Relaxed structures from a DFT study of Tl on Si's site at the triple Shockley stacking fault (5,3) on (0001) in SiC (P63mc); 4H polytype

They can include metastable forms, forms that only their symmetry keeps from distorting, and reference structures, such as a clean host or a free molecule. Many lattices were held, and may come from another functional. Learned potentials proposed many of the starting structures, and made any amorphous part.

A periodic cell with the fault and a point defect at one site (144 C, 143 Si and 1 Tl atoms, charge -1), relaxed in r2SCAN:
288
Lattice="9.2277 -5.3276 0 0 10.6552 0 -1.538 -0.8879 30.1988" pbc="T T T"
Si 4.614 -2.664 0.015
Si 7.69 -2.664 0.017
Si 0.001 0 0.015
Si 3.076 -0.001 0.014
Si 6.153 -0.001 0.014
Si 1.538 2.664 0.014
Si 4.614 2.664 0.013
Si 7.691 2.664 0.014
Si 0 5.328 0.015
Si 3.076 5.328 0.014
Si 6.153 5.328 0.014
Si 1.538 7.991 0.017
C 4.615 -2.664 1.908
C 7.691 -2.664 1.91
C 0.002 0 1.908
C 3.077 0 1.907
C 6.153 0 1.907
C 1.539 2.664 1.907
C 4.615 2.664 1.907
C 7.691 2.664 1.907
C 0.001 5.328 1.908
C 3.077 5.328 1.907
C 6.153 5.328 1.907
C 1.539 7.992 1.91
Si 6.153 -3.552 2.529
Si 1.539 -0.888 2.529
Si 4.615 -0.888 2.529
Si 7.691 -0.888 2.529
Si 0.002 1.776 2.529
Si 3.077 1.776 2.528
Si 6.153 1.776 2.528
Si 1.539 4.44 2.529
Si 4.615 4.44 2.528
Si 7.691 4.44 2.529
Si 0.001 7.104 2.529
Si 3.077 7.104 2.529
C 6.153 -3.552 4.414
C 1.539 -0.888 4.414
C 4.615 -0.888 4.414
C 7.691 -0.888 4.414
C 0.002 1.776 4.414
C 3.077 1.776 4.413
C 6.153 1.776 4.413
C 1.539 4.44 4.414
C 4.615 4.44 4.413
C 7.691 4.44 4.414
C 0.001 7.104 4.414
C 3.077 7.103 4.414
Si 7.691 -4.44 5.044
Si 3.077 -1.776 5.045
Si 6.153 -1.776 5.044
Si 1.54 0.888 5.045
Si 4.615 0.888 5.044
Si 7.691 0.888 5.045
Si 0.001 3.552 5.045
Si 3.077 3.552 5.044
Si 6.153 3.552 5.044
Si 1.539 6.216 5.044
Si 4.615 6.215 5.044
Si 0.001 8.88 5.044
C 7.691 -4.44 6.933
C 3.077 -1.776 6.934
C 6.152 -1.776 6.933
C 1.539 0.888 6.934
C 4.614 0.888 6.933
C 7.69 0.888 6.934
C 0.001 3.551 6.934
C 3.077 3.551 6.933
C 6.152 3.551 6.933
C 1.539 6.215 6.933
C 4.615 6.215 6.933
C 0.001 8.879 6.933
Si 6.152 -3.552 7.559
Si 1.539 -0.888 7.559
Si 4.615 -0.888 7.559
Si 7.69 -0.888 7.559
Si 0.001 1.776 7.559
Si 3.077 1.776 7.559
Si 6.152 1.776 7.559
Si 1.539 4.439 7.559
Si 4.614 4.439 7.559
Si 7.69 4.439 7.559
Si 0.001 7.103 7.559
Si 3.077 7.103 7.559
C 6.153 -3.552 9.44
C 1.539 -0.888 9.44
C 4.614 -0.888 9.44
C 7.69 -0.888 9.441
C 0.001 1.775 9.441
C 3.077 1.775 9.441
C 6.152 1.775 9.44
C 1.539 4.439 9.44
C 4.614 4.439 9.44
C 7.69 4.439 9.441
C 0.001 7.103 9.44
C 3.076 7.103 9.441
Si 4.615 -2.664 10.07
Si 7.691 -2.664 10.07
Si 0.001 0 10.071
Si 3.077 0 10.071
Si 6.152 0 10.071
Si 1.539 2.663 10.071
Si 4.614 2.663 10.071
Si 7.69 2.663 10.07
Si 0.001 5.327 10.07
Si 3.077 5.327 10.071
Si 6.152 5.327 10.07
Si 1.539 7.992 10.07
C 4.615 -2.663 11.949
C 7.692 -2.665 11.949
C 7.69 2.663 11.949
C 0.002 5.327 11.949
C 6.151 5.327 11.949
C 1.539 7.993 11.949
C 0.001 0 11.951
C 3.077 0 11.952
C 6.153 0 11.951
C 1.539 2.664 11.952
C 4.615 2.663 11.952
C 3.077 5.327 11.951
Si 7.689 -4.441 12.58
Si 3.077 -1.776 12.582
Si 6.155 -1.777 12.581
Si 1.54 0.888 12.586
Si 4.614 0.888 12.586
Si 7.692 0.886 12.58
Si 0.001 3.552 12.583
Si 3.077 3.551 12.585
Si 6.153 3.552 12.582
Si 1.539 6.218 12.58
Si 4.614 6.218 12.58
Si -0.001 8.879 12.58
C 7.687 -4.443 14.457
C 3.077 -1.775 14.461
C 6.158 -1.778 14.457
C 1.539 0.888 14.465
C 4.615 0.888 14.465
C 7.695 0.885 14.457
C 0.002 3.552 14.461
C 3.077 3.552 14.465
C 6.152 3.552 14.461
C 1.54 6.221 14.457
C 4.614 6.221 14.457
C -0.004 8.877 14.457
Si 6.153 -3.552 15.094
Si 1.532 -0.892 15.089
Si 4.622 -0.892 15.089
Si 7.693 -0.889 15.097
Si -0.005 1.772 15.089
Si 3.077 1.776 15.111
Si 6.159 1.772 15.089
Si 1.539 4.447 15.089
Si 4.615 4.447 15.089
Si 7.688 4.438 15.097
Si 0.001 7.104 15.094
Si 3.077 7.106 15.097
C 6.152 -3.552 16.973
C 1.525 -0.898 16.958
C 4.628 -0.898 16.958
C 7.692 -0.889 16.98
C -0.015 1.769 16.958
C 3.076 1.776 16.999
C 6.168 1.769 16.957
C 7.688 4.438 16.98
C 1.536 4.456 16.958
C 4.616 4.456 16.957
C 0 7.103 16.973
C 3.076 7.106 16.98
Si 4.618 -2.669 17.618
Si 7.684 -2.665 17.618
Si 0.002 0.001 17.61
Si 3.076 -0.04 17.594
Si 6.15 0.001 17.61
Si 1.504 2.683 17.594
Si 4.648 2.683 17.594
Si 7.696 2.663 17.618
Si -0.002 5.333 17.618
Si 3.076 5.325 17.61
Si 6.154 5.333 17.618
Si 1.535 7.986 17.618
C 3.076 -0.258 19.414
C 1.315 2.792 19.414
C 4.837 2.792 19.414
C 4.627 -2.704 19.512
C 7.649 -2.656 19.512
C 0.008 0.005 19.505
C 6.143 0.005 19.505
C 7.73 2.672 19.512
C 3.076 5.317 19.505
C -0.028 5.358 19.512
C 6.179 5.358 19.512
C 1.524 7.952 19.512
Si 6.151 -3.552 20.139
Si 1.534 -0.93 20.122
Si 4.617 -0.93 20.122
Si 7.68 -0.883 20.13
Si -0.038 1.793 20.122
Si 6.189 1.793 20.122
Si 7.699 4.445 20.13
Si 1.504 4.463 20.122
Si 4.648 4.463 20.122
Si 0 7.103 20.139
Si 3.075 7.092 20.13
Tl 3.076 1.775 20.179
C 6.151 -3.553 22.035
C 1.537 -0.887 22.029
C 4.613 -0.887 22.029
C 7.688 -0.888 22.027
C 0.001 1.774 22.029
C 6.15 1.775 22.029
C 1.539 4.438 22.029
C 4.612 4.438 22.029
C 7.69 4.44 22.027
C -0.001 7.103 22.035
C 3.075 7.101 22.027
C 3.075 1.775 22.337
Si 3.075 -1.775 22.649
Si 0.001 3.55 22.649
Si 6.149 3.55 22.649
Si 7.691 -4.44 22.653
Si 6.15 -1.775 22.653
Si 1.527 0.881 22.708
Si 4.624 0.881 22.708
Si 7.687 0.887 22.653
Si 3.075 3.563 22.708
Si 1.538 6.213 22.653
Si 4.612 6.213 22.653
Si 0.001 8.88 22.653
C 3.075 -1.775 24.548
C 0.001 3.55 24.548
C 6.15 3.55 24.548
C 7.687 -4.443 24.55
C 6.155 -1.777 24.55
C 1.514 0.874 24.596
C 4.638 0.874 24.596
C 7.691 0.884 24.55
C 3.076 3.579 24.596
C 1.539 6.218 24.55
C 4.612 6.218 24.55
C -0.004 8.878 24.55
Si 4.615 -2.662 25.174
Si 7.691 -2.667 25.174
Si -0.012 -0.008 25.197
Si 3.076 -0.001 25.187
Si 6.164 -0.007 25.197
Si 1.537 2.664 25.187
Si 4.615 2.664 25.187
Si 7.688 2.66 25.174
Si 0.003 5.327 25.174
Si 3.076 5.341 25.197
Si 6.148 5.327 25.174
Si 1.536 7.994 25.174
C 4.615 -2.662 27.075
C 7.691 -2.666 27.075
C -0.009 -0.006 27.09
C 3.076 -0.002 27.084
C 6.161 -0.005 27.09
C 1.537 2.664 27.084
C 4.615 2.664 27.084
C 7.689 2.661 27.074
C 0.003 5.327 27.075
C 3.076 5.338 27.089
C 6.149 5.328 27.074
C 1.537 7.993 27.074
Si 7.686 -4.441 27.698
Si 3.076 -1.776 27.696
Si 6.155 -1.779 27.698
Si 1.535 0.886 27.697
Si 4.617 0.886 27.697
Si 7.694 0.887 27.698
Si 0 3.552 27.696
Si 3.076 3.555 27.697
Si 6.152 3.552 27.695
Si 1.537 6.219 27.698
Si 4.615 6.219 27.698
Si -0.003 8.876 27.698
C 7.688 -4.439 29.588
C 3.076 -1.777 29.586
C 6.153 -1.778 29.588
C 1.538 0.887 29.587
C 4.615 0.887 29.587
C 7.692 0.888 29.588
C -0.001 3.552 29.586
C 3.076 3.553 29.587
C 6.153 3.552 29.586
C 1.537 6.217 29.588
C 4.616 6.217 29.588
C 0 8.877 29.588

A periodic cell with the fault and a point defect at one site (144 C, 143 Si and 1 Tl atoms, charge -1), relaxed in r2SCAN:
288
Lattice="9.2277 -5.3276 0 0 10.6552 0 -1.538 -0.8879 30.1988" pbc="T T T"
Si 4.619 -2.668 0.005
Si 7.685 -2.664 0.005
Si 0.003 0.002 -0.002
Si 6.151 0.002 -0.002
Si 7.697 2.664 0.005
Si -0.001 5.333 0.005
Si 3.077 5.326 -0.002
Si 6.155 5.334 0.005
Si 1.536 7.988 0.005
C 3.077 -0.258 1.801
C 1.316 2.793 1.801
C 4.838 2.793 1.801
C 4.628 -2.702 1.898
C 7.65 -2.655 1.898
C 0.01 0.005 1.893
C 6.144 0.005 1.893
C 7.731 2.673 1.899
C 3.077 5.318 1.893
C -0.026 5.359 1.898
C 6.181 5.359 1.898
C 1.526 7.952 1.898
Si 6.153 -3.551 2.525
Si 1.536 -0.93 2.51
Si 4.619 -0.929 2.51
Si 7.681 -0.882 2.517
Si -0.037 1.794 2.51
Si 6.191 1.794 2.509
Si 7.701 4.446 2.518
Si 1.505 4.464 2.51
Si 4.649 4.464 2.509
Si 0.001 7.104 2.525
Si 3.077 7.093 2.517
Tl 3.077 1.776 2.563
C 6.153 -3.552 4.419
C 1.54 -0.886 4.415
C 4.614 -0.886 4.415
C 7.689 -0.887 4.414
C 0.002 1.776 4.415
C 6.151 1.776 4.415
C 1.539 4.438 4.415
C 4.614 4.438 4.415
C 7.692 4.441 4.415
C 0.001 7.104 4.419
C 3.077 7.102 4.414
C 3.076 1.776 4.723
Si 7.692 -4.438 5.043
Si 3.076 -1.774 5.043
Si 6.15 -1.775 5.043
Si 7.689 0.89 5.043
Si 0.002 3.551 5.043
Si 6.151 3.551 5.043
Si 1.538 6.213 5.043
Si 4.615 6.213 5.043
Si 0.003 8.88 5.043
Si 1.526 0.881 5.098
Si 4.627 0.881 5.098
Si 3.077 3.566 5.098
C 7.686 -4.442 6.945
C 3.075 -1.773 6.948
C 6.154 -1.779 6.945
C 7.693 0.886 6.945
C 0.002 3.549 6.948
C 6.149 3.549 6.948
C 1.537 6.218 6.945
C 4.614 6.218 6.945
C -0.003 8.876 6.945
C 1.512 0.873 6.99
C 4.639 0.872 6.99
C 3.075 3.581 6.99
Si 6.151 -3.553 7.563
Si 1.532 -0.895 7.58
Si 4.619 -0.895 7.58
Si 7.691 -0.89 7.563
Si -0.009 1.773 7.58
Si 3.076 1.775 7.56
Si 6.16 1.773 7.58
Si 1.535 4.447 7.58
Si 4.616 4.447 7.58
Si 7.688 4.438 7.564
Si -0.001 7.103 7.563
Si 3.075 7.105 7.563
C 6.15 -3.553 9.458
C 1.537 -0.895 9.469
C 4.613 -0.895 9.469
C 7.687 -0.888 9.458
C -0.007 1.778 9.469
C 3.075 1.775 9.461
C 6.156 1.778 9.469
C 1.531 4.442 9.469
C 4.618 4.442 9.469
C 7.69 4.44 9.458
C -0.001 7.102 9.458
C 3.075 7.101 9.458
Si 4.612 -2.668 10.084
Si 7.686 -2.663 10.084
Si -0.001 -0.001 10.083
Si 3.075 -0.001 10.082
Si 6.15 -0.001 10.083
Si 1.537 2.663 10.082
Si 4.613 2.663 10.082
Si 7.692 2.665 10.084
Si -0.004 5.328 10.084
Si 3.075 5.326 10.083
Si 6.154 5.328 10.084
Si 1.537 7.987 10.084
C 4.613 -2.667 11.974
C 7.687 -2.663 11.974
C -0.001 -0.001 11.974
C 3.075 -0.001 11.973
C 6.151 -0.001 11.974
C 1.536 2.663 11.973
C 4.613 2.663 11.974
C 7.691 2.664 11.974
C -0.003 5.328 11.974
C 3.075 5.327 11.974
C 6.153 5.328 11.974
C 1.537 7.988 11.974
Si 7.689 -4.44 12.596
Si 3.075 -1.778 12.595
Si 6.15 -1.777 12.596
Si 1.537 0.887 12.594
Si 4.612 0.887 12.595
Si 7.688 0.888 12.596
Si -0.002 3.551 12.595
Si 3.075 3.55 12.594
Si 6.152 3.551 12.595
Si 1.536 6.214 12.596
Si 4.613 6.214 12.596
Si 0 8.879 12.596
C 7.689 -4.44 14.484
C 3.075 -1.777 14.483
C 6.15 -1.776 14.484
C 1.537 0.887 14.483
C 4.613 0.887 14.483
C 7.689 0.888 14.484
C -0.001 3.551 14.483
C 3.075 3.551 14.483
C 6.151 3.551 14.483
C 1.537 6.214 14.484
C 4.613 6.214 14.484
C 0 8.879 14.484
Si 6.151 -3.552 15.107
Si 1.537 -0.888 15.107
Si 4.613 -0.889 15.107
Si 7.689 -0.888 15.107
Si -0.001 1.775 15.107
Si 3.075 1.775 15.106
Si 6.151 1.775 15.107
Si 1.537 4.439 15.107
Si 4.613 4.439 15.107
Si 7.689 4.439 15.106
Si -0.001 7.103 15.107
Si 3.075 7.102 15.107
C 6.152 -3.552 16.993
C 1.538 -0.888 16.992
C 4.613 -0.888 16.992
C 7.689 -0.888 16.992
C 0 1.776 16.992
C 3.075 1.775 16.992
C 6.151 1.776 16.992
C 1.538 4.439 16.992
C 4.614 4.439 16.992
C 7.69 4.439 16.992
C 0 7.103 16.992
C 3.076 7.103 16.992
Si 4.613 -2.664 17.622
Si 7.69 -2.664 17.622
Si 0 0 17.622
Si 3.075 0 17.623
Si 6.151 0 17.622
Si 1.538 2.663 17.623
Si 4.613 2.663 17.622
Si 7.689 2.664 17.622
Si 0 5.327 17.622
Si 3.075 5.327 17.622
Si 6.151 5.327 17.622
Si 1.538 7.991 17.622
C 4.614 -2.664 19.511
C 7.69 -2.664 19.511
C 0 0 19.512
C 3.076 0 19.512
C 6.152 0 19.511
C 1.538 2.664 19.512
C 4.613 2.663 19.511
C 7.689 2.664 19.511
C 0 5.328 19.511
C 3.075 5.328 19.511
C 6.152 5.327 19.511
C 1.538 7.992 19.511
Si 6.152 -3.552 20.137
Si 1.538 -0.888 20.138
Si 4.614 -0.888 20.137
Si 7.69 -0.888 20.137
Si 0 1.775 20.138
Si 3.075 1.776 20.138
Si 6.151 1.775 20.137
Si 1.538 4.439 20.137
Si 4.613 4.439 20.137
Si 7.69 4.439 20.137
Si 0 7.104 20.137
Si 3.076 7.104 20.137
C 6.152 -3.552 22.018
C 1.537 -0.888 22.019
C 4.613 -0.888 22.019
C 7.69 -0.888 22.018
C 0 1.776 22.019
C 3.075 1.776 22.019
C 6.151 1.775 22.018
C 1.537 4.439 22.019
C 4.613 4.439 22.018
C 7.689 4.439 22.019
C -0.001 7.104 22.018
C 3.075 7.104 22.018
Si 7.689 -4.44 22.649
Si 3.076 -1.776 22.649
Si 6.152 -1.776 22.647
Si 1.538 0.888 22.649
Si 4.613 0.888 22.649
Si 7.689 0.888 22.646
Si 0 3.552 22.649
Si 3.075 3.552 22.649
Si 6.151 3.551 22.647
Si 1.537 6.216 22.647
Si 4.613 6.215 22.646
Si -0.001 8.879 22.649
C 7.69 -4.44 24.529
C 3.076 -1.776 24.529
C 6.153 -1.776 24.525
C 1.538 0.888 24.529
C 4.614 0.887 24.529
C 7.69 0.888 24.524
C 0 3.552 24.529
C 3.076 3.552 24.529
C 6.151 3.551 24.525
C 1.538 6.217 24.525
C 4.614 6.216 24.524
C -0.001 8.88 24.529
Si 4.616 -2.664 25.162
Si 7.69 -2.663 25.164
Si 0.001 0.001 25.167
Si 3.075 0.001 25.167
Si 6.154 -0.001 25.162
Si 1.538 2.663 25.167
Si 4.614 2.664 25.164
Si 7.688 2.663 25.162
Si 0.001 5.33 25.162
Si 3.076 5.33 25.162
Si 6.15 5.326 25.162
Si 1.538 7.991 25.164
C 4.62 -2.665 27.044
C 7.691 -2.664 27.048
C 6.157 -0.003 27.044
C 4.614 2.664 27.049
C 7.685 2.662 27.044
C 0.002 5.334 27.044
C 3.076 5.334 27.044
C 6.148 5.324 27.044
C 1.539 7.993 27.049
C 0.001 0 27.052
C 3.077 0 27.052
C 1.539 2.664 27.052
Si 7.684 -4.443 27.675
Si 3.084 -1.779 27.675
Si 6.155 -1.777 27.683
Si 1.539 0.888 27.697
Si 4.621 0.884 27.675
Si 7.691 0.888 27.68
Si 0.001 3.56 27.675
Si 3.077 3.56 27.675
Si 6.15 3.551 27.683
Si 1.539 6.219 27.683
Si 4.615 6.216 27.68
Si -0.006 8.876 27.675
C 7.676 -4.446 29.543
C 3.091 -1.785 29.543
C 4.631 0.882 29.543
C -0.001 3.569 29.543
C 3.079 3.569 29.543
C -0.012 8.87 29.543
C 6.155 -1.776 29.565
C 1.539 0.889 29.584
C 7.691 0.889 29.558
C 6.151 3.551 29.565
C 1.539 6.218 29.565
C 4.615 6.216 29.558
Si 1.539 -0.927 30.18
Si -0.033 1.796 30.18
Si 3.112 1.796 30.18

A periodic cell with the fault and a point defect at one site (144 C, 143 Si and 1 Tl atoms, charge -1), relaxed in r2SCAN:
288
Lattice="9.2277 -5.3276 0 0 10.6552 0 -1.538 -0.8879 30.1988" pbc="T T T"
Si 4.629 -2.671 0.002
Tl 0.001 0 0.014
Si 6.153 0.001 0.003
Si 4.601 2.656 0.002
Si 0.001 5.344 0.002
Si 3.077 5.329 0.003
C 4.62 -2.665 1.903
C 7.698 -2.661 1.902
C 3.077 -0.005 1.902
C 6.154 0.001 1.906
C 1.534 2.667 1.902
C 4.612 2.663 1.903
C 7.687 2.669 1.902
C 0.002 5.333 1.903
C 3.078 5.329 1.906
C 6.155 5.322 1.902
C 1.545 7.997 1.902
C 0.002 0.001 2.185
Si 6.161 -3.554 2.517
Si 4.615 -0.889 2.524
Si 7.694 -0.886 2.524
Si 3.071 1.773 2.517
Si 6.152 1.778 2.525
Si 1.538 4.441 2.525
Si 4.616 4.439 2.525
Si 0.002 7.112 2.517
Si 3.08 7.106 2.525
Si 1.548 -0.891 2.578
Si 0.002 1.786 2.578
Si 7.683 4.436 2.578
C 6.157 -3.552 4.417
C 4.619 -0.89 4.421
C 7.694 -0.883 4.421
C 3.075 1.775 4.417
C 6.149 1.776 4.421
C 1.538 4.445 4.421
C 4.613 4.437 4.421
C 0.002 7.108 4.417
C 3.082 7.104 4.421
C 1.562 -0.9 4.465
C 0.002 1.803 4.465
C 7.669 4.428 4.465
Si 6.158 -1.775 5.044
Si 4.613 0.886 5.044
Si 7.69 0.893 5.044
Si 3.074 3.552 5.044
Si 1.541 6.22 5.044
Si 4.618 6.214 5.044
Si 7.691 -4.439 5.059
Si 3.09 -1.781 5.066
Si 1.54 0.889 5.059
Si 6.142 3.546 5.066
Si 0.002 3.566 5.066
Si 0.002 8.88 5.059
C 6.156 -1.776 6.945
C 4.613 0.886 6.945
C 7.69 0.891 6.945
C 3.074 3.552 6.945
C 1.54 6.219 6.945
C 4.616 6.214 6.945
C 7.69 -4.438 6.955
C 3.085 -1.78 6.959
C 1.54 0.889 6.955
C 6.144 3.548 6.959
C 0.001 3.562 6.959
C 0.001 8.879 6.955
Si 6.153 -3.551 7.567
Si 1.542 -0.889 7.568
Si 4.619 -0.889 7.569
Si 7.69 -0.883 7.569
Si 0.001 1.78 7.568
Si 3.077 1.777 7.567
Si 6.15 1.774 7.569
Si 1.54 4.444 7.569
Si 4.611 4.439 7.569
Si 7.688 4.439 7.568
Si 0.001 7.104 7.567
Si 3.08 7.101 7.569
C 6.151 -3.551 9.457
C 1.539 -0.888 9.459
C 4.616 -0.887 9.459
C 7.689 -0.886 9.459
C 0 1.777 9.459
C 3.078 1.777 9.457
C 6.152 1.774 9.459
C 1.54 4.441 9.459
C 4.613 4.441 9.459
C 7.689 4.44 9.459
C 0.001 7.103 9.457
C 3.077 7.102 9.459
Si 4.614 -2.663 10.08
Si 7.69 -2.663 10.08
Si 0.001 0.001 10.079
Si 3.077 0.001 10.079
Si 6.152 0 10.083
Si 1.539 2.665 10.08
Si 4.615 2.664 10.08
Si 7.69 2.664 10.079
Si 0.001 5.328 10.08
Si 3.076 5.328 10.083
Si 6.152 5.328 10.079
Si 1.539 7.991 10.08
C 4.614 -2.663 11.969
C 7.69 -2.663 11.969
C 0 0 11.968
C 3.076 0.001 11.969
C 6.152 0 11.971
C 1.539 2.664 11.969
C 4.614 2.664 11.969
C 7.69 2.664 11.969
C 0 5.328 11.969
C 3.076 5.328 11.971
C 6.152 5.328 11.969
C 1.538 7.991 11.969
Si 7.69 -4.439 12.592
Si 3.076 -1.775 12.592
Si 6.152 -1.776 12.593
Si 1.538 0.888 12.592
Si 4.614 0.888 12.593
Si 7.69 0.888 12.593
Si 0 3.552 12.592
Si 3.076 3.552 12.593
Si 6.152 3.552 12.592
Si 1.538 6.216 12.593
Si 4.614 6.216 12.593
Si 0 8.88 12.592
C 7.69 -4.439 14.479
C 3.076 -1.775 14.479
C 6.152 -1.776 14.48
C 1.538 0.888 14.479
C 4.614 0.888 14.48
C 7.69 0.888 14.48
C 0 3.552 14.479
C 3.076 3.552 14.48
C 6.152 3.552 14.479
C 1.538 6.216 14.48
C 4.614 6.216 14.48
C 0 8.88 14.479
Si 6.152 -3.552 15.105
Si 1.538 -0.887 15.104
Si 4.614 -0.888 15.105
Si 7.69 -0.888 15.104
Si 0 1.776 15.104
Si 3.076 1.776 15.105
Si 6.152 1.776 15.105
Si 1.538 4.44 15.105
Si 4.614 4.44 15.105
Si 7.69 4.44 15.104
Si 0 7.104 15.105
Si 3.076 7.104 15.104
C 6.152 -3.551 16.988
C 1.538 -0.888 16.988
C 4.614 -0.888 16.988
C 7.69 -0.888 16.988
C 0 1.776 16.988
C 3.076 1.776 16.988
C 6.152 1.777 16.988
C 1.538 4.44 16.988
C 4.614 4.44 16.988
C 7.69 4.44 16.989
C 0 7.104 16.988
C 3.076 7.104 16.988
Si 4.614 -2.664 17.62
Si 7.69 -2.663 17.621
Si 0 0 17.621
Si 3.075 0 17.62
Si 6.152 0.001 17.62
Si 1.538 2.664 17.62
Si 4.614 2.664 17.621
Si 7.69 2.665 17.621
Si 0 5.328 17.62
Si 3.076 5.328 17.62
Si 6.152 5.328 17.621
Si 1.538 7.992 17.621
C 4.614 -2.664 19.507
C 7.689 -2.663 19.508
C -0.001 0 19.509
C 3.075 0 19.507
C 6.152 0.001 19.507
C 1.537 2.664 19.507
C 4.613 2.664 19.508
C 7.689 2.664 19.509
C -0.001 5.328 19.507
C 3.076 5.328 19.507
C 6.152 5.328 19.509
C 1.537 7.992 19.508
Si 6.151 -3.552 20.137
Si 1.537 -0.888 20.137
Si 4.613 -0.888 20.132
Si 7.689 -0.887 20.136
Si -0.001 1.776 20.137
Si 3.075 1.776 20.135
Si 6.151 1.776 20.137
Si 1.537 4.44 20.132
Si 4.613 4.44 20.137
Si 7.689 4.44 20.138
Si -0.001 7.104 20.137
Si 3.076 7.103 20.135
C 6.151 -3.552 22.017
C 1.537 -0.888 22.017
C 4.613 -0.888 22.009
C 7.689 -0.887 22.015
C -0.001 1.776 22.017
C 3.074 1.775 22.015
C 6.15 1.776 22.017
C 1.537 4.44 22.009
C 4.612 4.439 22.017
C 7.689 4.44 22.018
C -0.001 7.103 22.017
C 3.076 7.103 22.015
Si 3.078 -1.775 22.644
Si 6.149 -1.774 22.644
Si 1.536 0.888 22.649
Si 4.612 0.885 22.644
Si 7.689 0.888 22.649
Si 0.001 3.554 22.644
Si 3.072 3.552 22.644
Si 1.538 6.213 22.644
Si 4.613 6.215 22.649
Si 7.689 -4.44 22.651
Si 6.151 3.552 22.651
Si -0.001 8.879 22.651
C 7.689 -4.436 24.529
C 3.082 -1.776 24.52
C 6.148 -1.77 24.52
C 1.536 0.887 24.528
C 4.61 0.882 24.52
C 7.689 0.889 24.528
C 0.003 3.557 24.52
C 3.069 3.552 24.52
C 6.148 3.55 24.529
C 1.54 6.21 24.52
C 4.614 6.215 24.528
C 0.002 8.878 24.529
Si 4.617 -2.664 25.166
Si 7.689 -2.649 25.151
Si -0.001 0 25.17
Si 3.073 -0.003 25.166
Si 6.15 0.004 25.165
Si 1.534 2.664 25.166
Si 4.601 2.656 25.151
Si 7.689 2.664 25.17
Si 0.002 5.331 25.166
Si 3.078 5.325 25.166
Si 6.152 5.328 25.17
Si 1.55 7.984 25.151
C 7.69 -2.631 27.018
C 4.586 2.648 27.018
C 1.567 7.976 27.018
C 4.624 -2.665 27.053
C -0.002 -0.001 27.056
C 3.07 -0.008 27.054
C 6.148 0.01 27.053
C 1.528 2.663 27.054
C 7.69 2.667 27.056
C 0.004 5.338 27.053
C 3.082 5.32 27.053
C 6.154 5.327 27.056
Si 7.69 -4.399 27.663
Si 3.085 -1.784 27.684
Si 6.155 -1.764 27.684
Si 1.531 0.884 27.689
Si 4.602 0.885 27.684
Si 7.69 0.897 27.689
Si 3.067 3.543 27.684
Si 6.117 3.532 27.663
Si -0.003 3.564 27.684
Si 1.55 6.213 27.684
Si 4.622 6.211 27.689
Si 0.036 8.859 27.662
C 7.691 -4.181 29.477
C 5.929 3.423 29.477
C 0.225 8.751 29.477
C 3.119 -1.788 29.571
C 6.144 -1.732 29.571
C 1.527 0.882 29.575
C 4.582 0.859 29.571
C 7.691 0.902 29.575
C 3.035 3.539 29.571
C 0.01 3.595 29.571
C 1.572 6.187 29.571
C 4.627 6.209 29.575
Si 6.155 -3.505 30.191
Si 1.578 -0.912 30.192
Si -0.001 1.823 30.192
Si 6.112 1.755 30.192
Si 4.576 4.415 30.192
Si 0.042 7.083 30.192
